Relaxed structures from a DFT study of Cu on Si's site in GeSi3 (P-4m2)

They can include metastable forms and reference structures, such as a clean host or a free molecule. Learned potentials proposed many of the starting structures, and made any amorphous part.

A periodic cell (CuGe12Si35, charge -3), relaxed in r2SCAN:
48
Lattice="-3.8855 -7.7711 -5.4926 3.8855 -7.7711 5.4926 -7.7711 3.8855 5.4926" pbc="T T T"
Si -5.789 -5.834 -2.815
Si -1.939 -9.698 -2.682
Cu -1.938 -5.836 -2.74
Si -1.933 -7.687 -1.492
Si -1.93 -3.98 -1.494
Si -1.937 -11.664 -1.422
Si -5.805 -7.748 -1.409
Si -5.809 -3.919 -1.417
Ge -0.033 -15.502 0.019
Ge -0.025 -11.717 0.026
Ge -3.827 -7.796 -0.019
Ge -0.053 -7.804 -0.013
Ge -7.768 -7.746 -0.008
Ge -3.829 -3.855 -0.025
Ge -7.733 -3.834 0.024
Ge -0.057 -3.829 -0.005
Si 0.012 -5.817 1.345
Si -3.906 -9.715 1.417
Si 0.004 -9.738 1.401
Si -7.785 -5.806 1.413
Si -3.88 -5.823 1.368
Si -3.886 -1.941 1.427
Si 0.035 -1.915 1.42
Si 0.123 -13.618 1.474
Si -7.872 -1.938 1.493
Si -5.816 -5.831 2.745
Si -1.923 -5.821 2.717
Si 1.93 -5.83 2.73
Si -5.852 -1.923 2.714
Si -1.925 -1.922 2.747
Si -5.838 -9.724 2.778
Si -1.943 -9.729 2.751
Si 1.909 -9.739 2.801
Si -5.831 -11.67 4.126
Si -5.829 -7.765 4.114
Si -1.946 -7.758 4.068
Si 1.94 -7.777 4.06
Si -5.853 -3.869 4.077
Si -1.944 -3.881 4.078
Si -5.858 0.001 4.095
Ge -3.859 -7.812 5.521
Ge 0 -7.773 5.492
Ge -3.9 -3.891 5.494
Ge 0.001 -3.892 5.499
Si -3.932 -5.84 6.907
Si -0.021 -5.837 6.913
Si -3.881 -1.932 6.888
Si -1.973 -5.822 8.247

A periodic cell (CuGe12Si35, charge -1), relaxed in r2SCAN:
48
Lattice="-3.8855 -7.7711 -5.4926 3.8855 -7.7711 5.4926 -7.7711 3.8855 5.4926" pbc="T T T"
Si -5.821 -5.824 -2.814
Si -1.948 -11.598 -1.428
Si -5.824 -7.737 -1.415
Si -1.927 -7.586 -1.4
Si -1.954 -4.033 -1.381
Si -5.817 -3.895 -1.436
Ge -0.028 -11.674 -0.019
Ge -3.888 -11.637 -0.016
Ge -0.01 -7.76 0
Ge -7.776 -7.748 -0.015
Ge -3.863 -7.743 -0.017
Ge -3.878 -3.87 -0.006
Ge -0.014 -3.865 -0.007
Ge -7.734 -3.848 -0.024
Si 0.053 -13.588 1.442
Si -3.891 -9.699 1.392
Si -0.002 -9.733 1.381
Si -7.766 -5.793 1.394
Si -3.9 -5.813 1.416
Si 0.011 -5.814 1.407
Si -3.875 -1.921 1.411
Si 0.011 -1.901 1.396
Si -7.825 -1.947 1.453
Si 1.929 -9.81 2.738
Si -5.828 -9.707 2.738
Si -1.939 -9.71 2.722
Si -1.94 -5.811 2.739
Si -9.706 -5.706 2.736
Cu -9.716 -1.918 2.662
Si -5.83 -1.928 2.7
Si -1.931 -1.919 2.739
Si -5.834 -5.817 2.761
Si -5.822 -11.652 4.092
Si -5.832 -7.772 4.098
Si -1.946 -7.765 4.069
Si 1.946 -7.806 4.071
Si -5.837 -3.858 4.081
Si -1.95 -3.87 4.083
Si -5.839 0.005 4.076
Ge -7.783 -11.623 5.472
Ge -3.869 -7.799 5.485
Ge 0.002 -7.765 5.472
Ge -3.9 -3.886 5.491
Si -3.901 -5.85 6.89
Si -0.015 -5.819 6.886
Si -3.887 -1.93 6.884
Si -1.956 -5.82 8.226
Si -5.828 -1.928 8.23

A periodic cell (CuGe12Si35, charge -1, atomic moments summing to 1 μB), relaxed in r2SCAN:
48
Lattice="-3.8855 -7.7711 -5.4926 3.8855 -7.7711 5.4926 -7.7711 3.8855 5.4926" pbc="T T T"
Si -5.873 -5.823 -2.764
Si -1.936 -7.712 -1.494
Si -1.945 -3.946 -1.482
Si -1.942 -11.654 -1.403
Si -5.827 -7.766 -1.418
Si -5.844 -3.885 -1.399
Ge -0.016 -15.507 0.031
Ge -0.017 -11.685 0.029
Ge -7.757 -7.769 0.004
Ge -3.854 -7.767 -0.043
Ge -0.03 -7.773 -0.044
Ge -3.86 -3.89 -0.038
Ge -7.761 -3.845 0.049
Si -3.895 -9.705 1.391
Si -0.016 -9.713 1.389
Si -7.753 -5.827 1.41
Si -3.882 -5.832 1.384
Si -0.003 -5.834 1.379
Si -3.851 -1.947 1.389
Si 0.02 -1.945 1.38
Si 0.006 -13.596 1.513
Si -7.777 -1.939 1.532
Si -1.954 -9.712 2.742
Si 1.918 -9.719 2.745
Si -9.705 -5.822 2.737
Si -1.941 -5.832 2.738
Si 1.933 -5.829 2.737
Cu -9.721 -1.938 2.685
Si -5.774 -1.943 2.731
Si -1.917 -1.939 2.728
Si -5.825 -9.711 2.761
Si -5.811 -5.835 2.762
Si -5.828 -11.643 4.129
Si -5.827 -7.779 4.124
Si -1.96 -7.772 4.092
Si 1.937 -7.772 4.095
Si -5.814 -3.88 4.091
Si -1.943 -3.883 4.074
Si -5.817 -0.006 4.093
Ge -3.88 -7.803 5.543
Ge -0.012 -7.765 5.494
Ge -3.876 -3.891 5.502
Ge -0.009 -3.883 5.489
Ge -7.798 -0.006 5.451
Si -3.898 -5.831 6.913
Si -0.041 -5.822 6.904
Si -3.883 -1.943 6.902
Si -1.963 -5.818 8.267

A periodic cell (CuGe12Si35, charge +1), relaxed in r2SCAN:
48
Lattice="-3.8855 -7.7711 -5.4926 3.8855 -7.7711 5.4926 -7.7711 3.8855 5.4926" pbc="T T T"
Ge -3.891 -7.733 -5.455
Si -5.941 -5.813 -2.736
Si -1.937 -7.763 -1.519
Si -1.952 -3.925 -1.523
Si -1.943 -11.672 -1.382
Si -5.834 -7.775 -1.426
Si -5.865 -3.858 -1.379
Ge -3.859 -7.756 -0.076
Ge -3.863 -3.911 -0.069
Ge -0.005 -11.672 0.031
Ge -7.744 -7.783 0.003
Ge -7.779 -3.843 0.076
Si -3.891 -9.702 1.382
Si -0.035 -9.704 1.395
Si -7.73 -5.844 1.414
Si -3.878 -5.841 1.38
Si -0.021 -5.842 1.383
Si -3.821 -1.953 1.371
Si 0.013 -1.958 1.365
Si -0.064 -13.581 1.577
Si -7.715 -1.931 1.594
Cu -9.722 -1.958 2.635
Si -1.968 -9.695 2.741
Si 1.913 -9.681 2.719
Si -9.696 -5.86 2.689
Si -1.951 -5.835 2.739
Si -5.713 -1.959 2.749
Si -1.907 -1.951 2.715
Si -5.815 -9.699 2.756
Si -5.798 -5.842 2.764
Si -5.824 -11.618 4.146
Si -5.817 -7.786 4.142
Si -1.968 -7.773 4.111
Si 1.926 -7.744 4.124
Si -5.793 -3.897 4.103
Si -1.942 -3.887 4.071
Si -5.794 -0.005 4.098
Ge -7.799 -3.878 5.413
Ge -7.795 -0.034 5.405
Ge -0.02 -7.761 5.498
Ge -3.861 -3.887 5.501
Ge -0.013 -3.877 5.478
Ge -3.888 -7.789 5.57
Si -3.891 -5.813 6.931
Si -0.071 -5.81 6.906
Si -3.876 -1.948 6.914
Si -5.841 -1.941 8.207
Si -1.97 -5.808 8.286

A periodic cell (CuGe12Si35, charge +1, atomic moments summing to 1 μB), relaxed in r2SCAN:
48
Lattice="-3.8855 -7.7711 -5.4926 3.8855 -7.7711 5.4926 -7.7711 3.8855 5.4926" pbc="T T T"
Si -5.818 -5.827 -2.75
Si -1.939 -11.651 -1.392
Si -5.826 -7.767 -1.404
Si -1.939 -7.741 -1.413
Si -5.832 -3.878 -1.395
Si -1.953 -3.917 -1.407
Ge -3.884 -11.649 -0.01
Ge -3.875 -7.765 -0.019
Ge -0.012 -7.769 -0.015
Ge -11.642 -3.885 -0.003
Ge -7.78 -3.881 0.001
Ge -3.881 -3.886 -0.011
Si 0.037 -13.586 1.439
Si -3.883 -9.716 1.403
Si -0.007 -9.717 1.414
Si -7.769 -5.83 1.4
Si -3.887 -5.829 1.406
Si -0.003 -5.832 1.412
Si -7.806 -1.944 1.438
Si -3.891 -1.935 1.413
Si -0.011 -1.935 1.406
Si -5.824 -9.71 2.74
Si -1.949 -9.708 2.748
Si -9.714 -5.809 2.72
Si -5.83 -5.827 2.742
Si -1.948 -5.827 2.747
Cu -9.71 -1.943 2.747
Si -1.946 -1.944 2.747
Si -5.839 -1.948 2.752
Si -5.826 -11.655 4.086
Si -5.826 -7.772 4.087
Si -1.952 -7.771 4.097
Si 1.942 -7.77 4.113
Si -5.83 -3.892 4.096
Si -1.944 -3.888 4.091
Si -5.827 0.005 4.09
Ge -7.761 -7.758 5.487
Ge -3.898 -7.774 5.499
Ge -0.007 -7.775 5.491
Ge -3.886 -3.888 5.487
Ge -7.778 -0.009 5.47
Ge -3.883 -0.004 5.484
Si -3.885 -5.829 6.9
Si 0.002 -5.824 6.892
Si -3.881 -1.946 6.895
Si -5.829 -5.847 8.227
Si -1.938 -5.83 8.233
Si -5.825 -1.941 8.223

A periodic cell (CuGe12Si35, charge -2, atomic moments summing to 0.5 μB), relaxed in r2SCAN:
48
Lattice="-3.8855 -7.7711 -5.4926 3.8855 -7.7711 5.4926 -7.7711 3.8855 5.4926" pbc="T T T"
Si -5.812 -5.837 -2.812
Si -1.935 -9.648 -2.709
Si -1.942 -11.635 -1.424
Si -5.813 -7.746 -1.406
Si -1.933 -7.642 -1.435
Si -1.937 -4.015 -1.433
Si -5.814 -3.915 -1.422
Ge -0.026 -15.51 0.004
Ge -0.03 -11.706 0.009
Ge -7.773 -7.75 -0.006
Ge -3.845 -7.786 -0.007
Ge -0.031 -7.792 0
Ge -3.852 -3.866 -0.012
Ge -7.734 -3.841 0.008
Ge -0.032 -3.846 -0.001
Si -3.9 -9.72 1.416
Si 0.003 -9.745 1.394
Si -7.776 -5.802 1.41
Si -3.892 -5.825 1.393
Si 0.014 -5.819 1.376
Si -3.875 -1.936 1.426
Si 0.028 -1.909 1.415
Si 0.084 -13.61 1.468
Si -7.85 -1.94 1.482
Si -1.938 -9.726 2.742
Si -1.93 -5.819 2.726
Si 1.935 -5.827 2.74
Cu -9.716 -1.946 2.711
Si -5.838 -1.927 2.708
Si -1.922 -1.925 2.75
Si 1.918 -9.785 2.775
Si -5.834 -9.72 2.768
Si -5.825 -5.829 2.758
Si -5.827 -11.667 4.116
Si -5.83 -7.771 4.113
Si -1.944 -7.763 4.066
Si 1.944 -7.8 4.066
Si -5.847 -3.866 4.081
Si -1.948 -3.882 4.084
Si -5.848 0 4.088
Ge -3.858 -7.812 5.505
Ge 0.001 -7.778 5.484
Ge -3.902 -3.891 5.497
Ge 0 -3.888 5.491
Si -3.921 -5.85 6.9
Si -0.023 -5.837 6.903
Si -3.884 -1.934 6.894
Si -1.97 -5.824 8.239

A periodic cell (CuGe12Si35, atomic moments summing to 0.5 μB), relaxed in r2SCAN:
48
Lattice="-3.8855 -7.7711 -5.4926 3.8855 -7.7711 5.4926 -7.7711 3.8855 5.4926" pbc="T T T"
Si -5.889 -5.825 -2.766
Si -1.946 -3.983 -1.46
Si -1.946 -11.644 -1.402
Si -5.83 -7.763 -1.412
Si -1.935 -7.688 -1.448
Si -5.846 -3.88 -1.397
Ge -0.012 -15.515 0.017
Ge -0.021 -11.676 0.012
Ge -7.76 -7.765 0.003
Ge -3.863 -7.762 -0.036
Ge -3.865 -3.903 -0.04
Ge -7.764 -3.849 0.04
Si -3.892 -9.71 1.394
Si -0.02 -9.72 1.391
Si -7.75 -5.82 1.417
Si -3.888 -5.833 1.402
Si -0.003 -5.831 1.397
Si -3.845 -1.945 1.391
Si 0.011 -1.937 1.387
Si -0.019 -13.585 1.512
Si -7.761 -1.929 1.534
Cu -9.726 -1.96 2.64
Si 1.922 -9.754 2.726
Si -1.954 -9.71 2.739
Si -9.705 -5.793 2.722
Si -1.943 -5.828 2.742
Si -5.763 -1.948 2.732
Si -1.919 -1.941 2.732
Si -5.821 -9.707 2.756
Si -5.814 -5.835 2.769
Si -5.826 -11.639 4.127
Si -5.827 -7.783 4.127
Si -1.956 -7.773 4.091
Si 1.938 -7.784 4.1
Si -5.811 -3.882 4.097
Si -1.945 -3.885 4.081
Si -5.812 -0.001 4.092
Ge -7.789 -0.013 5.446
Ge -3.876 -7.798 5.529
Ge -0.009 -7.772 5.485
Ge -7.787 -3.88 5.459
Ge -3.877 -3.885 5.503
Ge -0.008 -3.88 5.482
Si -3.893 -5.832 6.911
Si -0.044 -5.823 6.899
Si -3.88 -1.939 6.907
Si -5.834 -1.942 8.224
Si -1.962 -5.817 8.26

A periodic cell (CuGe12Si35, atomic moments summing to 1.5 μB), relaxed in r2SCAN:
48
Lattice="-3.8855 -7.7711 -5.4926 3.8855 -7.7711 5.4926 -7.7711 3.8855 5.4926" pbc="T T T"
Si -5.808 -5.814 -2.754
Cu -1.943 -5.82 -2.723
Si -1.945 -7.756 -1.457
Si -1.948 -3.886 -1.454
Si -1.937 -11.652 -1.404
Si -5.825 -7.757 -1.414
Si -5.832 -3.868 -1.402
Ge -3.884 -11.644 -0.012
Ge -3.869 -7.763 -0.027
Ge -0.022 -7.764 -0.033
Ge -7.782 -3.865 0.007
Ge -3.87 -3.869 -0.023
Si 0.054 -13.583 1.429
Si -3.884 -9.705 1.391
Si -0.002 -9.699 1.4
Si -7.774 -5.822 1.39
Si -3.881 -5.818 1.378
Si -0.003 -5.821 1.384
Si -7.824 -1.93 1.431
Si -3.894 -1.925 1.394
Si -0.004 -1.932 1.391
Si -5.825 -9.702 2.737
Si -1.947 -9.699 2.743
Si 1.94 -9.694 2.741
Si -9.716 -5.827 2.73
Si -5.825 -5.816 2.727
Si -1.944 -5.816 2.733
Si -5.846 -1.933 2.74
Si -1.945 -1.928 2.736
Si -5.827 -11.647 4.079
Si -5.825 -7.756 4.075
Si -1.953 -7.757 4.086
Si 1.946 -7.75 4.093
Si -5.83 -3.878 4.079
Si -1.943 -3.874 4.074
Si -5.832 0.013 4.08
Ge -7.759 -11.64 5.493
Ge -7.758 -7.756 5.492
Ge -3.899 -7.766 5.501
Ge -0.004 -7.756 5.483
Ge -3.884 -3.873 5.48
Ge -7.79 0.01 5.463
Ge -3.884 0.01 5.478
Si -3.889 -5.812 6.888
Si 0.005 -5.814 6.886
Si -3.882 -1.933 6.884
Si -1.94 -5.819 8.23
Si -5.829 -1.93 8.219

A periodic cell (CuGe12Si35, charge -3), relaxed in r2SCAN:
48
Lattice="-3.8855 -7.7711 -5.4926 3.8855 -7.7711 5.4926 -7.7711 3.8855 5.4926" pbc="T T T"
Si -5.768 -5.838 -2.812
Si -2.033 -5.807 -2.796
Si -1.95 -9.689 -2.748
Si -1.886 -11.625 -1.403
Si -5.852 -7.739 -1.436
Si -1.906 -7.714 -1.436
Si -5.87 -3.933 -1.432
Si -1.902 -3.919 -1.426
Ge -3.88 -3.873 -0.05
Ge -3.855 -11.677 0.002
Ge -7.76 -7.784 0.018
Ge -3.879 -7.775 -0.038
Ge -0.001 -7.773 0.021
Ge 0.006 -3.873 0.029
Ge -7.787 -3.846 0.014
Ge -0.015 -15.42 0.071
Ge -0.002 -11.769 0.07
Si -0.007 -9.751 1.334
Si 0.035 -1.899 1.34
Si -3.897 -9.712 1.392
Si -7.77 -5.812 1.399
Si -3.875 -5.817 1.365
Si 0.016 -5.828 1.414
Si -3.854 -1.95 1.387
Cu -0.009 -13.592 1.472
Si -7.802 -1.932 1.473
Si -1.935 -9.738 2.729
Si 1.902 -9.742 2.726
Si -5.805 -5.824 2.732
Si -1.945 -5.837 2.747
Si -5.801 -1.933 2.73
Si -1.898 -1.931 2.726
Si -5.83 -9.715 2.772
Si 1.932 -5.839 2.794
Si -5.876 -11.679 4.106
Si -1.942 -7.796 4.086
Si 1.998 -7.822 4.08
Si -5.875 -7.745 4.097
Si -5.824 -3.876 4.082
Si -1.923 -3.878 4.079
Si -5.823 0.002 4.089
Ge -3.902 -7.795 5.494
Ge 0.032 -7.773 5.475
Ge -3.877 -3.887 5.499
Si 0.013 -5.851 6.921
Si -3.907 -5.847 6.895
Si -3.903 -1.95 6.922
Si -1.947 -5.827 8.218

A periodic cell (CuGe12Si35, charge -1), relaxed in r2SCAN:
48
Lattice="-3.8855 -7.7711 -5.4926 3.8855 -7.7711 5.4926 -7.7711 3.8855 5.4926" pbc="T T T"
Si -5.795 -5.825 -2.801
Si -1.974 -5.819 -2.79
Si -1.933 -9.671 -2.731
Si -1.942 -11.653 -1.43
Si -5.853 -7.724 -1.406
Si -1.904 -7.725 -1.405
Si -5.867 -3.926 -1.4
Si -1.922 -3.913 -1.398
Ge -7.765 -7.776 0.021
Ge -3.877 -7.757 -0.034
Ge 0.006 -7.83 0.017
Ge -7.778 -3.851 0.025
Ge -3.89 -3.871 -0.026
Ge -0.004 -3.821 0.014
Si -0.011 -9.845 1.405
Si -3.875 -9.71 1.365
Si -7.775 -5.817 1.41
Si -3.883 -5.821 1.387
Si -0.004 -5.83 1.394
Si -3.86 -1.943 1.408
Si 0.02 -1.81 1.408
Cu 0.005 -13.609 1.519
Si -7.768 -1.929 1.469
Si 1.927 -9.756 2.74
Si -5.805 -9.717 2.717
Si -1.952 -9.747 2.745
Si -5.819 -5.821 2.736
Si -1.943 -5.831 2.743
Si 1.92 -5.836 2.735
Si -5.801 -1.937 2.748
Si -1.921 -1.905 2.75
Si -5.82 -11.661 4.07
Si -5.833 -7.78 4.074
Si -1.931 -7.787 4.085
Si 1.944 -7.788 4.07
Si -5.822 -3.891 4.094
Si -1.922 -3.876 4.076
Si -5.826 0.008 4.103
Ge -7.762 -11.486 5.437
Ge -7.78 -7.951 5.452
Ge -3.883 -7.801 5.488
Ge 0.011 -7.77 5.496
Ge -3.871 -3.889 5.488
Ge 0.014 -3.91 5.492
Si -3.908 -5.846 6.886
Si -0.006 -5.838 6.934
Si -3.894 -1.956 6.906
Si -1.966 -5.844 8.215

A periodic cell (CuGe12Si35, charge +1), relaxed in r2SCAN:
48
Lattice="-3.8855 -7.7711 -5.4926 3.8855 -7.7711 5.4926 -7.7711 3.8855 5.4926" pbc="T T T"
Ge -3.881 -7.723 -5.405
Si -5.906 -5.835 -2.894
Si -5.828 -7.749 -1.467
Si -5.819 -3.917 -1.465
Si -1.938 -7.757 -1.428
Si -1.944 -3.919 -1.433
Si -1.935 -11.669 -1.341
Ge -7.75 -7.769 -0.012
Ge -3.895 -7.75 -0.043
Ge -7.732 -3.906 -0.012
Ge -3.891 -3.915 -0.04
Ge -0.005 -11.666 0.081
Si -3.91 -9.695 1.383
Si -7.747 -5.845 1.41
Si -3.898 -5.839 1.402
Si 0.004 -5.832 1.44
Si -3.856 -1.96 1.369
Si 0.024 -1.955 1.447
Si -7.661 -1.95 1.405
Si -0.015 -9.699 1.474
Cu 0.005 -13.583 1.584
Si -9.631 -1.957 2.615
Si -1.983 -9.699 2.745
Si -1.954 -5.824 2.744
Si -5.758 -1.956 2.746
Si -1.941 -1.951 2.73
Si -5.832 -9.701 2.763
Si 1.933 -9.701 2.795
Si -9.678 -5.832 2.761
Si -5.825 -5.836 2.773
Si 1.956 -5.817 2.766
Si -5.835 -11.621 4.149
Si -1.965 -7.761 4.094
Si -5.81 -3.892 4.106
Si -1.962 -3.883 4.09
Si -5.813 -0.005 4.091
Si -5.836 -7.789 4.153
Si 1.944 -7.734 4.165
Ge -3.876 -7.764 5.525
Ge -0.037 -7.762 5.502
Ge -7.772 -3.879 5.471
Ge -3.884 -3.883 5.518
Ge -0.033 -3.875 5.493
Ge -7.763 -0.017 5.463
Si -3.924 -5.818 6.93
Si -0.118 -5.809 6.909
Si -3.881 -1.937 6.909
Si -2.016 -5.815 8.281

A periodic cell (CuGe12Si35, charge +1, atomic moments summing to 1 μB), relaxed in r2SCAN:
48
Lattice="-3.8855 -7.7711 -5.4926 3.8855 -7.7711 5.4926 -7.7711 3.8855 5.4926" pbc="T T T"
Si -5.82 -5.829 -2.756
Si -1.94 -11.665 -1.406
Si -5.818 -7.769 -1.406
Si -1.949 -7.781 -1.405
Si -5.818 -3.887 -1.404
Si -1.957 -3.88 -1.401
Ge -7.764 -7.772 -0.005
Ge -3.882 -7.766 -0.004
Ge -7.764 -3.888 -0.006
Ge -3.887 -3.879 0.004
Si -3.876 -9.714 1.391
Si 0 -9.749 1.431
Si -7.765 -5.832 1.396
Si -3.889 -5.83 1.402
Si -0.007 -5.832 1.413
Si -7.776 -1.942 1.406
Si -3.887 -1.938 1.409
Si 0.001 -1.905 1.423
Cu -0.002 -13.6 1.451
Si -5.818 -9.713 2.728
Si -1.946 -9.715 2.749
Si -9.702 -5.821 2.736
Si -5.831 -5.824 2.741
Si -1.948 -5.828 2.744
Si -9.72 -1.947 2.734
Si -5.827 -1.944 2.749
Si -1.944 -1.94 2.747
Si -5.818 -11.649 4.084
Si -5.822 -7.78 4.088
Si -1.941 -7.769 4.094
Si 1.938 -7.759 4.093
Si -5.821 -3.892 4.09
Si -1.936 -3.888 4.088
Si -5.822 0.006 4.086
Ge -7.761 -11.614 5.465
Ge -7.767 -7.812 5.47
Ge -3.883 -7.778 5.49
Ge 0 -7.777 5.491
Ge -7.77 -3.898 5.471
Ge -3.877 -3.885 5.487
Ge 0.006 -3.884 5.484
Ge -7.771 0.01 5.468
Si -3.884 -5.83 6.888
Si 0.008 -5.824 6.89
Si -3.879 -1.948 6.89
Si -5.816 -5.838 8.234
Si -1.943 -5.836 8.226
Si -5.828 -1.941 8.219

A periodic cell (CuGe12Si35, charge -2, atomic moments summing to 0.6 μB), relaxed in r2SCAN:
48
Lattice="-3.8855 -7.7711 -5.4926 3.8855 -7.7711 5.4926 -7.7711 3.8855 5.4926" pbc="T T T"
Si -5.784 -5.836 -2.803
Si -1.995 -5.812 -2.79
Si -1.942 -9.681 -2.736
Si -1.914 -11.64 -1.415
Si -5.854 -7.735 -1.419
Si -1.905 -7.721 -1.42
Si -5.868 -3.93 -1.417
Si -1.911 -3.914 -1.411
Ge -0.005 -15.394 0.006
Ge -0.002 -11.805 0.012
Ge -7.764 -7.78 0.021
Ge -3.877 -7.769 -0.037
Ge 0.001 -7.804 0.02
Ge -3.885 -3.874 -0.038
Ge -7.782 -3.849 0.017
Ge 0 -3.844 0.023
Si -0.008 -9.799 1.372
Si -3.886 -9.712 1.379
Si -7.774 -5.814 1.404
Si -3.88 -5.821 1.374
Si 0.007 -5.829 1.401
Si -3.858 -1.949 1.398
Si 0.027 -1.854 1.377
Cu 0.001 -13.598 1.501
Si -7.782 -1.93 1.467
Si -5.819 -9.715 2.743
Si -1.944 -9.743 2.738
Si 1.916 -9.747 2.735
Si -5.812 -5.821 2.732
Si -1.944 -5.836 2.742
Si -5.803 -1.934 2.741
Si -1.91 -1.92 2.739
Si 1.926 -5.836 2.763
Si -5.849 -11.668 4.086
Si -5.852 -7.759 4.082
Si -1.936 -7.791 4.084
Si 1.968 -7.804 4.075
Si -5.824 -3.883 4.088
Si -1.921 -3.88 4.076
Si -5.825 0.008 4.096
Ge -3.892 -7.796 5.49
Ge 0.02 -7.773 5.487
Ge -3.873 -3.887 5.492
Ge 0.022 -3.909 5.494
Si -3.907 -5.844 6.89
Si 0.003 -5.846 6.928
Si -3.899 -1.953 6.913
Si -1.957 -5.834 8.217

A periodic cell (CuGe12Si35, atomic moments summing to 0.5 μB), relaxed in r2SCAN:
48
Lattice="-3.8855 -7.7711 -5.4926 3.8855 -7.7711 5.4926 -7.7711 3.8855 5.4926" pbc="T T T"
Si -5.863 -5.837 -2.851
Si -1.932 -11.657 -1.379
Si -5.843 -7.736 -1.434
Si -1.919 -7.736 -1.41
Si -5.843 -3.928 -1.434
Si -1.931 -3.92 -1.412
Ge -0.001 -15.426 0.031
Ge -0.003 -11.757 0.033
Ge -7.757 -7.77 0.012
Ge -3.888 -7.756 -0.038
Ge 0.002 -7.796 0.006
Ge -7.754 -3.875 0.011
Ge -3.891 -3.895 -0.032
Si -0.016 -9.771 1.445
Si -3.893 -9.704 1.377
Si -7.765 -5.827 1.417
Si -3.895 -5.832 1.397
Si 0 -5.829 1.424
Si -3.855 -1.952 1.39
Si -7.707 -1.938 1.448
Si 0.023 -1.879 1.434
Cu 0.003 -13.589 1.567
Si -5.817 -9.706 2.745
Si -1.952 -5.829 2.745
Si -9.686 -1.946 2.663
Si -1.93 -1.929 2.745
Si -1.971 -9.726 2.751
Si 1.924 -9.729 2.778
Si -9.694 -5.805 2.771
Si -5.824 -5.828 2.759
Si 1.939 -5.822 2.757
Si -5.771 -1.946 2.756
Si -5.835 -11.634 4.12
Si -5.836 -7.781 4.118
Si -1.952 -7.774 4.093
Si 1.943 -7.758 4.122
Si -5.817 -3.891 4.106
Si -1.943 -3.882 4.086
Si -5.818 0.005 4.102
Ge -3.882 -7.782 5.514
Ge -0.017 -7.766 5.501
Ge -3.877 -3.884 5.508
Ge -0.009 -3.892 5.493
Ge -7.769 0.026 5.491
Si -3.925 -5.829 6.915
Si -0.078 -5.822 6.924
Si -3.887 -1.945 6.915
Si -2.002 -5.822 8.258

A periodic cell (CuGe12Si35, atomic moments summing to 1.6 μB), relaxed in r2SCAN:
48
Lattice="-3.8855 -7.7711 -5.4926 3.8855 -7.7711 5.4926 -7.7711 3.8855 5.4926" pbc="T T T"
Ge -3.882 -7.75 -5.471
Si -5.802 -5.832 -2.761
Si -1.968 -5.828 -2.764
Si -1.923 -11.656 -1.395
Si -5.817 -7.771 -1.418
Si -1.948 -7.774 -1.417
Si -5.819 -3.892 -1.418
Si -1.952 -3.884 -1.415
Ge -3.876 -11.654 -0.002
Ge 0.005 -11.675 0.026
Ge -7.762 -7.774 -0.005
Ge -3.883 -7.774 -0.003
Ge -7.768 -3.887 -0.01
Ge -3.885 -3.882 -0.003
Cu 0.001 -13.602 1.422
Si -3.884 -9.714 1.401
Si 0.003 -9.716 1.408
Si -7.766 -5.83 1.392
Si -3.887 -5.83 1.394
Si 0.001 -5.831 1.407
Si -7.786 -1.943 1.399
Si -3.886 -1.94 1.398
Si 0.005 -1.942 1.399
Si -5.829 -9.713 2.749
Si -1.94 -9.71 2.747
Si -9.709 -5.829 2.737
Si -5.827 -5.826 2.743
Si -1.945 -5.828 2.743
Si -5.829 -1.943 2.743
Si -1.939 -1.946 2.741
Si -5.836 -11.657 4.092
Si -5.837 -7.769 4.094
Si -1.944 -7.769 4.092
Si 1.954 -7.767 4.097
Si -5.821 -3.886 4.085
Si -1.935 -3.887 4.086
Si -5.822 0.001 4.082
Ge -3.89 -7.774 5.492
Ge 0.005 -7.772 5.489
Ge -7.771 -3.885 5.476
Ge -3.877 -3.887 5.492
Ge -7.771 -0.004 5.475
Si -3.884 -5.831 6.89
Si 0.017 -5.827 6.889
Si -3.883 -1.946 6.892
Si -5.824 -5.828 8.237
Si -1.937 -5.831 8.232
Si -5.825 -1.94 8.238
